Relaxed point defects in ZnO (Fm-3m)

Each is one defect in a periodic cell, named by the atoms that it adds and removes. Nearby atoms may have rearranged, and its site needn't be the most stable one. Unless it was free, the lattice is the bulk crystal's, which may come from another functional.

One interstitial Cu atom (CuO36Zn36, charge +1), loosely relaxed in r2SCAN:
73
Lattice="0 -4.2675 8.5349 8.5349 0 4.2675 -4.2675 8.5349 0" pbc="T T T"
Zn 2.193 0 2.047
O 0.005 -0.025 2.056
Zn 0.003 2.127 2.096
O 2.138 2.109 2.106
Zn -2.118 4.306 2.105
O -0.002 4.289 2.101
Zn 2.121 4.251 2.135
O -2.143 6.421 2.136
Zn 0.017 6.402 2.144
Zn 0.266 -0.257 3.974
O 0.068 2.214 4.144
O 2.193 -0.012 4.246
Zn 2.128 2.124 4.245
O 4.273 2.135 4.24
O -2.125 4.283 4.244
Zn 4.293 -0.019 4.254
O 6.4 -0.021 4.269
Zn 6.416 2.071 4.286
Zn 4.217 4.248 4.296
Zn 0.026 4.263 4.255
O 2.147 4.266 4.268
O 6.393 4.265 4.3
Zn -2.059 6.352 4.272
O 0.023 6.378 4.251
Zn 2.141 6.396 4.256
O 4.277 6.374 4.252
Cu -0.955 0.986 5.334
Zn 4.274 6.343 6.324
Zn 0.012 -2.151 6.401
O 2.16 -2.162 6.379
Zn 4.279 -2.113 6.395
Zn 2.148 -0.015 6.399
O 4.249 0.001 6.37
Zn 6.402 -0.017 6.39
O 2.168 2.141 6.391
Zn 4.246 2.113 6.351
O 6.387 2.129 6.363
O -2.186 2.197 6.437
O 4.285 4.243 6.406
Zn -2.13 4.275 6.392
O 0.017 4.314 6.389
Zn 2.173 4.315 6.395
O 2.155 6.392 6.386
O 0.114 -0.12 6.525
Zn 0.216 2.371 6.636
Zn 6.216 2.307 8.343
O -0.004 -2.164 8.547
Zn 2.124 -2.128 8.506
O 4.262 -2.137 8.533
Zn 6.398 -2.127 8.529
O 6.307 -0.062 8.452
Zn 0.014 -0.014 8.545
Zn 4.253 -0.008 8.522
Zn -2.126 2.137 8.518
O 4.241 2.148 8.529
O -2.111 4.266 8.513
O 2.117 4.259 8.519
Zn 4.227 4.29 8.54
O 4.267 6.355 8.52
O 2.162 0.005 8.55
O 0.007 2.148 8.582
Zn 2.168 2.117 8.587
Zn 0.008 4.331 8.568
Zn 4.213 -2.177 10.659
O 6.389 -2.178 10.667
O 4.226 -0.01 10.671
O 2.151 2.133 10.674
Zn 4.269 2.126 10.672
Zn 2.14 4.247 10.67
O 0.018 4.253 10.668
O 4.257 4.277 10.656
Zn 6.175 -0.215 10.877
Zn 4.279 4.251 12.765

One interstitial Cu atom (CuO36Zn36, charge +2, atomic moments summing to 0.9 μB), loosely relaxed in r2SCAN:
73
Lattice="0 -4.2675 8.5349 8.5349 0 4.2675 -4.2675 8.5349 0" pbc="T T T"
O -0.011 0.004 1.975
Zn 2.24 0.039 1.99
O 4.277 0.004 2.144
Zn -0.004 2.129 2.058
O 2.141 2.122 2.109
Zn -2.136 4.273 2.126
O -0.017 4.297 2.125
Zn 2.118 4.263 2.134
Zn 0.007 6.411 2.168
O -2.208 6.453 2.193
Zn 0.433 -0.528 3.727
O -0.021 2.255 4.078
Zn 2.117 2.133 4.244
Zn 2.131 6.411 4.247
O 4.292 6.366 4.208
O 2.188 0.028 4.302
Zn 4.285 0.007 4.268
O 6.385 -0.017 4.254
O 4.243 2.134 4.259
Zn 6.396 2.092 4.285
Zn 4.228 4.226 4.267
O -2.145 4.256 4.262
Zn 0.022 4.298 4.251
O 2.13 4.261 4.268
O 6.368 4.276 4.32
Zn -2.022 6.296 4.309
O 0.02 6.405 4.264
Cu -0.552 0.885 5.18
Zn 4.237 6.261 6.239
Zn -0.014 -2.188 6.411
O 2.146 -2.128 6.378
Zn 4.289 -2.083 6.41
Zn 2.122 -0.007 6.421
O 4.27 0.018 6.415
Zn 6.407 0.009 6.39
O -2.031 2.109 6.393
O 2.046 2.126 6.396
Zn 4.228 2.112 6.367
O 6.367 2.133 6.373
O 4.246 4.215 6.404
Zn -2.143 4.283 6.391
Zn 2.144 4.303 6.396
O 0.013 4.367 6.383
O 2.178 6.42 6.398
O -0.012 -0.166 6.566
Zn 0.075 2.438 6.716
Zn 6.256 2.244 8.412
O -0.004 -2.166 8.54
Zn 2.119 -2.112 8.503
O 4.291 -2.087 8.531
O 2.13 0.01 8.543
Zn 4.254 0.004 8.536
O 6.445 0.027 8.522
O 4.239 2.128 8.535
O 2.098 4.244 8.529
Zn 4.216 4.237 8.525
O -2.088 4.266 8.477
Zn 6.405 -2.112 8.55
Zn -0.004 -0.006 8.593
Zn -2.142 2.137 8.557
O -0.03 2.149 8.64
Zn 2.136 2.124 8.585
Zn 0.024 4.373 8.583
O 4.218 6.273 8.587
Zn 4.246 -2.134 10.673
O 6.368 -2.146 10.684
O 4.254 0.007 10.653
O 2.137 2.125 10.679
Zn 4.257 2.12 10.66
O 4.276 4.226 10.662
Zn 2.125 4.25 10.672
Zn 6.257 -0.094 10.847
Zn 4.265 4.254 12.741
